Relaxed structures: Pm-3m BaZrO3(110) on R32 Ga7Te10(01-12)

6 cells of BaZrO3(110) on 1 of Ga7Te10(01-12), with [1-12] along [01-1-1]; the film is strained by −0.5% and −1.0% in the plane and +0.6% along its normal. The learned potential PET-MAD placed the film on the substrate, for up to three pairs of terminations. DFT then relaxed up to 6 Å on each side of the interface, with the rest of the substrate held and the rest of the film rigid, and the same atoms of each slab alone.

The interface (42 Ba, 56 Ga, 126 O, 80 Te and 42 Zr atoms), relaxed in r2SCAN+rVV10:
346
Lattice="10.2237 0 0 0 14.3833 0 0 0 64" pbc="T T F"
Te 0.302 5.993 7.093
Te 7.864 12.611 7.924
Ga 4.647 3.674 7.987
Ga 9.065 10.288 8.204
Te 8.714 2.454 8.334
Te 7.324 8.446 8.316
Te 1.292 10.125 8.59
Te 4.728 0.679 8.695
Ga 9.472 0.109 8.778
Ga 1.19 7.513 8.846
Te 3.774 7.214 9.433
Te 2.015 3.575 9.564
Ga 6.684 1.876 9.911
Te 4.523 11.44 10.064
Te 1.132 13.74 10.371
Ga 6.935 12.198 10.466
Ga 2.994 1.349 10.554
Te 6.25 4.316 10.738
Ga 8.119 8.37 10.777
Ga 3.726 4.992 10.906
Te 10.017 6.6 11.039
Ga 4.259 9.128 11.193
Te 8.829 10.8 11.718
Te 7.218 0.077 11.842
Ga 9.834 0.29 12.382
Te 9.843 2.925 12.433
Te 6.194 7.913 12.55
Te 2.182 9.566 12.827
Te 3.702 1.228 13.058
Ga 1.039 7.192 13.295
Te 3.054 5.436 13.453
Ga 1.985 3.023 13.686
Ga 7.157 10.139 13.677
Te 5.43 11.927 14.299
Te 0.318 13.109 14.299
Ga 8.876 3.023 14.911
Ga 3.703 10.139 14.921
Te 7.806 5.436 15.144
Ga 9.821 7.192 15.302
Te 7.158 1.228 15.54
Te 8.678 9.566 15.77
Te 4.666 7.913 16.048
Te 1.009 2.889 16.168
Ga 1.062 0.242 16.251
Te 3.673 0 16.745
Te 2.024 10.773 16.897
Te 4.481 4.233 17.288
Ga 6.587 9.157 17.382
Te 0.924 6.572 17.544
Ga 6.927 4.984 17.626
Ga 2.798 8.413 17.889
Ga 7.956 1.222 17.975
Ga 3.827 12.176 18.237
Te 9.83 13.764 18.32
Ga 4.167 1.965 18.482
Te 6.273 11.425 18.575
Te 8.73 3.581 18.967
Te 7.081 7.192 19.118
Ga 9.692 7.434 19.612
Te 9.745 10.081 19.695
Te 6.088 0.721 19.815
Te 2.076 2.375 20.093
Te 3.596 8.42 20.324
Ga 0.933 0 20.561
Te 2.948 12.628 20.719
Ga 7.051 2.947 20.943
Ga 1.878 10.214 20.952
Te 5.324 4.735 21.564
Te 0.212 5.918 21.564
Ga 3.597 2.947 22.186
Ga 8.77 10.214 22.177
Te 7.7 12.628 22.41
Ga 9.715 0 22.568
Te 7.052 8.42 22.805
Te 8.572 2.375 23.036
Te 4.56 0.721 23.314
Te 0.903 10.081 23.434
Ga 0.956 7.434 23.517
Te 3.567 7.192 24.011
Te 1.918 3.581 24.162
Ga 6.481 1.965 24.648
Te 4.375 11.425 24.554
Te 0.818 13.764 24.809
Ga 6.821 12.176 24.892
Ga 2.692 1.222 25.154
Ga 7.85 8.413 25.241
Ga 3.721 4.984 25.503
Te 9.724 6.572 25.585
Ga 4.061 9.157 25.747
Te 6.167 4.233 25.841
Te 8.624 10.773 26.233
Te 6.975 0 26.384
Ga 9.586 0.242 26.878
Te 9.639 2.889 26.961
Te 5.982 7.913 27.081
Te 1.97 9.566 27.359
Te 3.49 1.228 27.589
Ga 0.827 7.192 27.827
Te 2.842 5.436 27.985
Ga 1.772 3.023 28.218
Ga 6.945 10.139 28.208
Te 5.218 11.927 28.83
Te 0.106 13.109 28.83
Ga 8.664 3.023 29.443
Ga 3.491 10.139 29.452
Te 7.594 5.436 29.676
Ga 9.609 7.192 29.834
Te 6.946 1.228 30.071
Te 8.466 9.566 30.302
Ga 0.818 0.307 30.745
Te 0.801 2.947 30.697
Te 4.407 7.947 30.722
Te 3.46 0.205 31.154
Te 1.743 10.855 31.351
Te 4.37 4.218 31.942
Te 0.757 6.506 32.013
Ga 6.4 9.112 31.978
Ga 6.839 5.005 32.176
Ga 3.778 12.222 32.291
Ga 2.369 8.485 32.377
Ga 7.776 1.275 32.493
Te 9.601 13.802 32.82
Ga 3.9 1.976 33.146
Te 6.079 11.405 33.119
Te 8.698 3.582 33.468
Te 7.243 7.184 33.67
Te 5.874 0.582 34.285
Te 2.943 12.927 34.694
Ga 0.896 0.095 34.854
Ga 0.073 7.476 34.926
Te 1.975 2.473 34.967
Te 2.93 8.844 35.016
Te 9.22 11.016 35.13
Ga 6.786 2.907 35.241
Te 5.418 5.824 35.428
Ga 1.464 11 35.545
O 0.489 14.021 36.624
O 0.506 6.532 36.654
O 7.476 2.137 36.85
O 7.432 8.95 36.836
O 4.122 4.406 36.957
O 4.198 11.576 37.092
Ba 6.581 11.251 37.347
O 1.364 11.21 37.529
Ba 2.989 6.562 37.832
Zr 9.86 12.601 37.845
O 4.683 1.568 37.894
Zr 3.152 3.039 37.933
Zr 6.518 7.714 37.919
Ba 9.8 8.897 37.919
O 8.087 13.639 37.871
Zr 6.523 0.651 38.002
Ba 9.908 1.757 37.969
O 1.294 4.007 38.048
Zr 3.253 10.197 38.028
Ba 3.068 13.728 37.993
Zr 9.934 5.389 38.063
O 8.098 6.314 38.095
O 4.719 8.801 38.093
Ba 6.443 4.167 38.233
O 2.137 1.607 39.332
O 8.971 3.934 39.34
O 2.046 8.839 39.31
O 9.029 11.214 39.254
O 5.554 13.62 39.294
O 5.491 6.401 39.402
O 0.493 13.55 39.419
O 7.211 1.581 39.57
O 3.848 3.902 39.63
O 0.426 6.403 39.559
O 7.285 8.715 39.589
O 3.659 11.171 39.716
Zr 1.367 0.501 40.91
O 9.84 1.635 40.909
Ba 1.381 4.09 40.947
Zr 4.73 5.316 40.943
O 3.015 6.48 40.941
Zr 1.358 7.737 40.929
Ba 4.794 8.868 40.937
Zr 8.147 10.083 40.873
O 6.468 11.291 40.944
Zr 4.775 12.476 40.9
Ba 8.159 13.645 40.932
O 3.066 13.704 40.943
Ba 4.732 1.69 40.976
Zr 8.183 2.904 40.972
O 6.47 4.089 40.973
Ba 8.145 6.522 40.977
O 9.86 8.902 40.967
Ba 1.319 11.283 40.99
O 2.197 1.693 42.421
O 7.309 1.693 42.421
O 3.901 4.09 42.421
O 9.013 4.09 42.421
O 0.493 6.487 42.421
O 5.605 6.487 42.421
O 2.197 8.884 42.421
O 7.309 8.884 42.421
O 3.901 11.282 42.421
O 9.013 11.282 42.421
O 0.493 13.679 42.421
O 5.605 13.679 42.421
Zr 6.457 0.494 43.913
O 4.753 1.693 43.913
Ba 9.865 1.693 43.913
Zr 3.049 2.892 43.913
O 1.345 4.09 43.913
Ba 6.457 4.09 43.913
Zr 9.865 5.289 43.913
Ba 3.049 6.487 43.913
O 8.161 6.487 43.913
Zr 6.457 7.686 43.913
O 4.753 8.884 43.913
Ba 9.865 8.884 43.913
Zr 3.049 10.083 43.913
O 1.345 11.282 43.913
Ba 6.457 11.282 43.913
Zr 9.865 12.48 43.913
Ba 3.049 13.679 43.913
O 8.161 13.679 43.913
O 2.197 1.693 45.405
O 7.309 1.693 45.405
O 3.901 4.09 45.405
O 9.013 4.09 45.405
O 0.493 6.487 45.405
O 5.605 6.487 45.405
O 2.197 8.884 45.405
O 7.309 8.884 45.405
O 3.901 11.282 45.405
O 9.013 11.282 45.405
O 0.493 13.679 45.405
O 5.605 13.679 45.405
Zr 1.345 0.494 46.897
Ba 4.753 1.693 46.897
O 9.865 1.693 46.897
Zr 8.161 2.892 46.897
Ba 1.345 4.09 46.897
O 6.457 4.09 46.897
Zr 4.753 5.289 46.897
O 3.049 6.487 46.897
Ba 8.161 6.487 46.897
Zr 1.345 7.686 46.897
Ba 4.753 8.884 46.897
O 9.865 8.884 46.897
Zr 8.161 10.083 46.897
Ba 1.345 11.282 46.897
O 6.457 11.282 46.897
Zr 4.753 12.48 46.897
O 3.049 13.679 46.897
Ba 8.161 13.679 46.897
O 2.197 1.693 48.389
O 7.309 1.693 48.389
O 3.901 4.09 48.389
O 9.013 4.09 48.389
O 0.493 6.487 48.389
O 5.605 6.487 48.389
O 2.197 8.884 48.389
O 7.309 8.884 48.389
O 3.901 11.282 48.389
O 9.013 11.282 48.389
O 0.493 13.679 48.389
O 5.605 13.679 48.389
Zr 6.457 0.494 49.881
O 4.753 1.693 49.881
Ba 9.865 1.693 49.881
Zr 3.049 2.892 49.881
O 1.345 4.09 49.881
Ba 6.457 4.09 49.881
Zr 9.865 5.289 49.881
Ba 3.049 6.487 49.881
O 8.161 6.487 49.881
Zr 6.457 7.686 49.881
O 4.753 8.884 49.881
Ba 9.865 8.884 49.881
Zr 3.049 10.083 49.881
O 1.345 11.282 49.881
Ba 6.457 11.282 49.881
Zr 9.865 12.48 49.881
Ba 3.049 13.679 49.881
O 8.161 13.679 49.881
O 2.197 1.693 51.373
O 7.309 1.693 51.373
O 3.901 4.09 51.373
O 9.013 4.09 51.373
O 0.493 6.487 51.373
O 5.605 6.487 51.373
O 2.197 8.884 51.373
O 7.309 8.884 51.373
O 3.901 11.282 51.373
O 9.013 11.282 51.373
O 0.493 13.679 51.373
O 5.605 13.679 51.373
Ba 4.76 1.692 52.831
Ba 1.352 4.089 52.831
Ba 8.168 6.486 52.831
Ba 4.76 8.884 52.831
Ba 1.352 11.281 52.831
Ba 8.168 13.678 52.831
Zr 1.366 0.521 52.878
O 9.854 1.678 52.877
Zr 8.181 2.919 52.878
O 6.446 4.075 52.877
Zr 4.773 5.316 52.878
O 3.038 6.473 52.877
Zr 1.366 7.713 52.878
O 9.854 8.87 52.877
Zr 8.181 10.11 52.878
O 6.446 11.267 52.877
Zr 4.773 12.507 52.878
O 3.038 13.664 52.877
O 7.205 1.546 54.183
O 3.797 3.943 54.183
O 0.389 6.34 54.183
O 7.205 8.738 54.183
O 3.797 11.135 54.183
O 0.389 13.532 54.183
O 2.121 1.594 54.475
O 8.937 3.991 54.475
O 5.529 6.389 54.475
O 2.121 8.786 54.475
O 8.937 11.183 54.475
O 5.529 13.58 54.475
Zr 6.587 0.673 55.834
Zr 3.179 3.07 55.834
Zr 9.995 5.467 55.834
Zr 6.587 7.865 55.834
Zr 3.179 10.262 55.834
Zr 9.995 12.659 55.834
Ba 9.896 1.74 55.89
Ba 6.488 4.138 55.89
Ba 3.08 6.535 55.89
Ba 9.896 8.932 55.89
Ba 6.488 11.329 55.89
Ba 3.08 13.726 55.89
O 4.652 1.549 55.983
O 1.244 3.946 55.983
O 8.06 6.343 55.983
O 4.652 8.741 55.983
O 1.244 11.138 55.983
O 8.06 13.535 55.983
O 7.51 1.98 56.899
O 4.102 4.377 56.899
O 0.694 6.774 56.899
O 7.51 9.171 56.899
O 4.102 11.569 56.899
O 0.694 13.966 56.899

The strained slab of Pm-3m BaZrO3(110) alone (42 Ba, 126 O and 42 Zr atoms), relaxed in r2SCAN+rVV10:
210
Lattice="10.2237 0 0 0 14.3833 0 0 0 33.6" pbc="T T F"
O 7.51 1.962 6.805
O 4.102 4.359 6.805
O 0.694 6.756 6.805
O 7.51 9.153 6.805
O 4.102 11.55 6.805
O 0.694 13.947 6.805
O 4.659 1.54 7.724
O 1.251 3.937 7.723
O 8.067 6.334 7.723
O 4.66 8.732 7.725
O 1.251 11.128 7.724
O 8.068 13.527 7.723
Ba 9.9 1.729 7.794
Ba 6.492 4.127 7.794
Ba 3.085 6.524 7.795
Ba 9.9 8.921 7.796
Ba 6.492 11.319 7.793
Ba 3.084 13.715 7.796
Zr 6.589 0.659 7.873
Zr 3.181 3.056 7.873
Zr 9.997 5.453 7.873
Zr 6.59 7.85 7.873
Zr 3.181 10.248 7.873
Zr 9.997 12.645 7.873
O 2.13 1.583 9.219
O 8.946 3.981 9.22
O 5.538 6.377 9.219
O 2.131 8.775 9.22
O 8.945 11.172 9.219
O 5.538 13.569 9.22
O 7.212 1.536 9.523
O 3.804 3.933 9.523
O 0.396 6.331 9.523
O 7.213 8.726 9.523
O 3.803 11.126 9.523
O 0.397 13.521 9.523
Zr 1.373 0.514 10.819
O 9.864 1.672 10.826
Zr 8.189 2.912 10.819
O 6.456 4.07 10.826
Zr 4.782 5.309 10.819
O 3.048 6.467 10.826
Zr 1.374 7.706 10.819
O 9.865 8.865 10.826
Zr 8.189 10.103 10.819
O 6.456 11.261 10.826
Zr 4.782 12.5 10.819
O 3.049 13.659 10.826
Ba 4.767 1.689 10.871
Ba 1.359 4.087 10.871
Ba 8.175 6.484 10.871
Ba 4.767 8.881 10.87
Ba 1.359 11.278 10.871
Ba 8.175 13.676 10.87
O 2.208 1.687 12.326
O 7.319 1.687 12.326
O 3.912 4.084 12.326
O 9.024 4.084 12.326
O 0.504 6.481 12.326
O 5.616 6.481 12.326
O 2.208 8.878 12.326
O 7.319 8.878 12.326
O 3.912 11.275 12.326
O 9.024 11.275 12.326
O 0.504 13.673 12.326
O 5.616 13.673 12.326
Zr 6.468 0.488 13.818
O 4.764 1.687 13.818
Ba 9.876 1.687 13.818
Zr 3.06 2.885 13.818
O 1.356 4.084 13.818
Ba 6.468 4.084 13.818
Zr 9.876 5.282 13.818
Ba 3.06 6.481 13.818
O 8.171 6.481 13.818
Zr 6.468 7.68 13.818
O 4.764 8.878 13.818
Ba 9.876 8.878 13.818
Zr 3.06 10.077 13.818
O 1.356 11.275 13.818
Ba 6.468 11.275 13.818
Zr 9.876 12.474 13.818
Ba 3.06 13.673 13.818
O 8.171 13.673 13.818
O 2.208 1.687 15.31
O 7.319 1.687 15.31
O 3.912 4.084 15.31
O 9.024 4.084 15.31
O 0.504 6.481 15.31
O 5.616 6.481 15.31
O 2.208 8.878 15.31
O 7.319 8.878 15.31
O 3.912 11.275 15.31
O 9.024 11.275 15.31
O 0.504 13.673 15.31
O 5.616 13.673 15.31
Zr 1.356 0.488 16.802
Ba 4.764 1.687 16.802
O 9.876 1.687 16.802
Zr 8.171 2.885 16.802
Ba 1.356 4.084 16.802
O 6.468 4.084 16.802
Zr 4.764 5.282 16.802
O 3.06 6.481 16.802
Ba 8.171 6.481 16.802
Zr 1.356 7.68 16.802
Ba 4.764 8.878 16.802
O 9.876 8.878 16.802
Zr 8.171 10.077 16.802
Ba 1.356 11.275 16.802
O 6.468 11.275 16.802
Zr 4.764 12.474 16.802
O 3.06 13.673 16.802
Ba 8.171 13.673 16.802
O 2.208 1.687 18.293
O 7.319 1.687 18.293
O 3.912 4.084 18.293
O 9.024 4.084 18.293
O 0.504 6.481 18.293
O 5.616 6.481 18.293
O 2.208 8.878 18.293
O 7.319 8.878 18.293
O 3.912 11.275 18.293
O 9.024 11.275 18.293
O 0.504 13.673 18.293
O 5.616 13.673 18.293
Zr 6.468 0.488 19.785
O 4.764 1.687 19.785
Ba 9.876 1.687 19.785
Zr 3.06 2.885 19.785
O 1.356 4.084 19.785
Ba 6.468 4.084 19.785
Zr 9.876 5.282 19.785
Ba 3.06 6.481 19.785
O 8.171 6.481 19.785
Zr 6.468 7.68 19.785
O 4.764 8.878 19.785
Ba 9.876 8.878 19.785
Zr 3.06 10.077 19.785
O 1.356 11.275 19.785
Ba 6.468 11.275 19.785
Zr 9.876 12.474 19.785
Ba 3.06 13.673 19.785
O 8.171 13.673 19.785
O 2.208 1.687 21.277
O 7.319 1.687 21.277
O 3.912 4.084 21.277
O 9.024 4.084 21.277
O 0.504 6.481 21.277
O 5.616 6.481 21.277
O 2.208 8.878 21.277
O 7.319 8.878 21.277
O 3.912 11.275 21.277
O 9.024 11.275 21.277
O 0.504 13.673 21.277
O 5.616 13.673 21.277
Ba 4.771 1.686 22.736
Ba 1.363 4.083 22.736
Ba 8.178 6.48 22.736
Ba 4.771 8.877 22.736
Ba 1.363 11.274 22.736
Ba 8.178 13.672 22.736
Zr 1.376 0.515 22.783
O 9.865 1.672 22.782
Zr 8.192 2.912 22.783
O 6.457 4.069 22.782
Zr 4.784 5.31 22.783
O 3.049 6.466 22.782
Zr 1.376 7.707 22.783
O 9.865 8.864 22.782
Zr 8.192 10.104 22.783
O 6.457 11.261 22.782
Zr 4.784 12.501 22.783
O 3.049 13.658 22.782
O 7.216 1.54 24.088
O 3.808 3.937 24.088
O 0.4 6.334 24.088
O 7.216 8.731 24.088
O 3.808 11.129 24.088
O 0.4 13.526 24.088
O 2.132 1.588 24.38
O 8.947 3.985 24.38
O 5.54 6.382 24.38
O 2.132 8.78 24.38
O 8.947 11.177 24.38
O 5.54 13.574 24.38
Zr 6.598 0.667 25.739
Zr 3.19 3.064 25.739
Zr 10.006 5.461 25.739
Zr 6.598 7.858 25.739
Zr 3.19 10.256 25.739
Zr 10.006 12.653 25.739
Ba 9.906 1.734 25.795
Ba 6.498 4.131 25.795
Ba 3.091 6.529 25.795
Ba 9.906 8.926 25.795
Ba 6.498 11.323 25.795
Ba 3.091 13.72 25.795
O 4.663 1.543 25.888
O 1.255 3.94 25.888
O 8.071 6.337 25.888
O 4.663 8.734 25.888
O 1.255 11.132 25.888
O 8.071 13.529 25.888
O 7.521 1.974 26.804
O 4.113 4.371 26.804
O 0.705 6.768 26.804
O 7.521 9.165 26.804
O 4.113 11.563 26.804
O 0.705 13.96 26.804
